Relaxed structures: Cs2K2BeAs2

In Cs2K2BeAs2, a fraction x of the Cs atoms was replaced by Rb. Every composition used one cell of 7 atoms with 2 of these sites, and the atoms and the lattice relaxed.

Cs2K2BeAs2 (R-3m), relaxed in LDA+SOC (our DFT code):
{"group": "R-3m", "cell": {"a": 5.608, "c": 27.343}, "sites": [["As", "6c", 0, 0, 0.075], ["Be", "3a", 0, 0, 0], ["Cs", "6c", 0, 0, 0.2064], ["K", "6c", 0, 0, 0.3712]]}

Cs2K2BeAs2 (R-3m), relaxed in SCAN (VASP):
{"group": "R-3m", "cell": {"a": 5.8, "c": 28.127}, "sites": [["As", "6c", 0, 0, 0.0735], ["Be", "3a", 0, 0, 0], ["Cs", "6c", 0, 0, 0.2074], ["K", "6c", 0, 0, 0.3707]]}

Cs2K2BeAs2 (R-3m), relaxed in TM (VASP):
{"group": "R-3m", "cell": {"a": 5.724, "c": 28.027}, "sites": [["As", "6c", 0, 0, 0.0738], ["Be", "3a", 0, 0, 0], ["Cs", "6c", 0, 0, 0.2067], ["K", "6c", 0, 0, 0.3683]]}

Cs2K2BeAs2 (R-3m), relaxed in HISS (our DFT code):
{"group": "R-3m", "cell": {"a": 5.832, "c": 27.979}, "sites": [["As", "6c", 0, 0, 0.0738], ["Be", "3a", 0, 0, 0], ["Cs", "6c", 0, 0, 0.2076], ["K", "6c", 0, 0, 0.3724]]}

CsRbK2BeAs2 (R3m), relaxed in PBEsol (VASP):
{"group": "R3m", "cell": {"a": 5.722, "c": 27.268}, "sites": [["As", "3a", 0, 0, 0.0765], ["As", "3a", 0, 0, 0.9241], ["Be", "3a", 0, 0, 0.0001], ["Cs", "3a", 0, 0, 0.2075], ["K", "3a", 0, 0, 0.3731], ["K", "3a", 0, 0, 0.6278], ["Rb", "3a", 0, 0, 0.7909]]}

CsRbK2BeAs2 (R3m), relaxed in LDA+SOC (our DFT code):
{"group": "R3m", "cell": {"a": 5.588, "c": 26.827}, "sites": [["As", "3a", 0, 0, 0.0762], ["As", "3a", 0, 0, 0.9233], ["Be", "3a", 0, 0, 0], ["Cs", "3a", 0, 0, 0.7933], ["K", "3a", 0, 0, 0.3719], ["K", "3a", 0, 0, 0.6272], ["Rb", "3a", 0, 0, 0.2081]]}

CsRbK2BeAs2 (R3m), relaxed in SCAN (VASP):
{"group": "R3m", "cell": {"a": 5.77, "c": 27.522}, "sites": [["As", "3a", 0, 0, 0.0756], ["As", "3a", 0, 0, 0.9254], ["Be", "3a", 0, 0, 0.0003], ["Cs", "3a", 0, 0, 0.2072], ["K", "3a", 0, 0, 0.3722], ["K", "3a", 0, 0, 0.6281], ["Rb", "3a", 0, 0, 0.7912]]}

CsRbK2BeAs2 (R3m), relaxed in TM (VASP):
{"group": "R3m", "cell": {"a": 5.698, "c": 27.47}, "sites": [["As", "3a", 0, 0, 0.075], ["As", "3a", 0, 0, 0.9244], ["Be", "3a", 0, 0, 0.9999], ["Cs", "3a", 0, 0, 0.7935], ["K", "3a", 0, 0, 0.369], ["K", "3a", 0, 0, 0.6301], ["Rb", "3a", 0, 0, 0.2082]]}

CsRbK2BeAs2 (R3m), relaxed in HISS (our DFT code):
{"group": "R3m", "cell": {"a": 5.802, "c": 27.444}, "sites": [["As", "3a", 0, 0, 0.0748], ["As", "3a", 0, 0, 0.9244], ["Be", "3a", 0, 0, 0.9998], ["Cs", "3a", 0, 0, 0.7927], ["K", "3a", 0, 0, 0.3732], ["K", "3a", 0, 0, 0.626], ["Rb", "3a", 0, 0, 0.2091]]}

Rb2K2BeAs2 (R-3m), relaxed in LDA+SOC (our DFT code):
{"group": "R-3m", "cell": {"a": 5.562, "c": 26.205}, "sites": [["As", "6c", 0, 0, 0.0782], ["Be", "3a", 0, 0, 0], ["K", "6c", 0, 0, 0.3737], ["Rb", "6c", 0, 0, 0.208]]}

Rb2K2BeAs2 (R-3m), relaxed in HISS (our DFT code):
{"group": "R-3m", "cell": {"a": 5.768, "c": 26.774}, "sites": [["As", "6c", 0, 0, 0.0771], ["Be", "3a", 0, 0, 0], ["K", "6c", 0, 0, 0.3751], ["Rb", "6c", 0, 0, 0.2082]]}
